Relaxed structures: Fm-3m Ca(111) on P-6m2 InSe(0001)

1 cell of Ca(111) on 1 of InSe(0001), with [1-10] along [11-20]; the film is strained by +2.5% and +2.5% in the plane and −0.7% along its normal. The learned potential PET-MAD placed the film on the substrate, for up to three pairs of terminations. DFT then relaxed up to 6 Å on each side of the interface, with the rest of the substrate held and the rest of the film rigid, and the same atoms of each slab alone.

The interface (4 Ca, 8 In and 8 Se atoms), relaxed in r2SCAN+rVV10:
20
Lattice="4.026 0 0 -2.013 3.4866 0 0 0 56" pbc="T T F"
Se 0.005 0.007 6.886
In 0.005 2.331 8.158
In 0 2.324 10.947
Se 0 0 12.215
Se 2.013 1.162 15.336
In 0 0 16.605
In 0 0 19.392
Se 2.013 1.162 20.66
Se 0 0 23.782
In 0 2.324 25.05
In 0 2.324 27.838
Se 0 0 29.105
Se 2.013 1.162 32.227
In 0.002 0.003 33.574
In 2.064 1.16 35.868
Se 0.042 2.335 37.869
Ca 0.042 0.012 39.468
Ca 0.044 2.356 42.822
Ca 2.054 1.197 46.034
Ca 0.038 0.045 49.146

The slab of P-6m2 InSe(0001) alone (8 In and 8 Se atoms), relaxed in r2SCAN+rVV10:
16
Lattice="4.026 0 0 -2.013 3.4866 0 0 0 44.8" pbc="T T F"
Se 0.005 0.007 7.061
In 0.005 2.331 8.332
In 0 2.324 11.122
Se 0 0 12.39
Se 2.013 1.162 15.511
In 0 0 16.779
In 0 0 19.567
Se 2.013 1.162 20.835
Se 0 0 23.957
In 0 2.324 25.225
In 0 2.324 28.013
Se 0 0 29.28
Se 2.013 1.162 32.402
In 0 0.001 33.669
In 2.01 3.483 36.466
Se 2.01 1.159 37.739

The strained slab of Fm-3m Ca(111) alone (4 Ca atoms), relaxed in r2SCAN+rVV10:
4
Lattice="4.026 0 0 -2.013 3.4866 0 0 0 22.4" pbc="T T F"
Ca 0.045 0.014 6.512
Ca 0.039 2.351 9.606
Ca 2.05 1.199 12.775
Ca 0.034 0.047 15.888
